Relaxed crystal structures

V40Si24O (C2/m), no spin, relaxed in r2SCAN:
{"group": "C2/m", "cell": {"a": 13.294, "b": 13.23, "c": 9.405, "beta": 90.62}, "sites": [["V", "4i", 0.2489, 0, 0.247], ["V", "4i", 0.2502, 0, 0.4969], ["V", "4i", 0.253, 0, 0.9964], ["V", "4i", 0.2596, 0, 0.7454], ["V", "8j", 0.0744, 0.3994, 0.3752], ["V", "8j", 0.0761, 0.1006, 0.6228], ["V", "8j", 0.0763, 0.1033, 0.1204], ["V", "8j", 0.0763, 0.3983, 0.8735], ["V", "8j", 0.148, 0.1751, 0.374], ["V", "8j", 0.1488, 0.3248, 0.1275], ["V", "8j", 0.1499, 0.3249, 0.6252], ["V", "8j", 0.1524, 0.1758, 0.8741], ["Si", "4g", 0, 0.252, 0], ["Si", "4h", 0, 0.2506, 0.5], ["Si", "4i", 0.0832, 0, 0.3703], ["Si", "4i", 0.0962, 0, 0.8498], ["Si", "4i", 0.4152, 0, 0.3746], ["Si", "4i", 0.4202, 0, 0.8798], ["Si", "8j", 0.0012, 0.2496, 0.7498], ["Si", "8j", 0.2492, 0.3337, 0.3779], ["Si", "8j", 0.2497, 0.1659, 0.1241], ["O", "2a", 0, 0, 0]]}

V5Si3 (I4/mcm), relaxed in PBEsol:
{"group": "I4/mcm", "cell": {"a": 9.308, "c": 4.678}, "sites": [["V", "4b", 0, 0.5, 0.25], ["V", "16k", 0.0748, 0.225, 0], ["Si", "4a", 0, 0, 0.25], ["Si", "8h", 0.166, 0.666, 0]]}
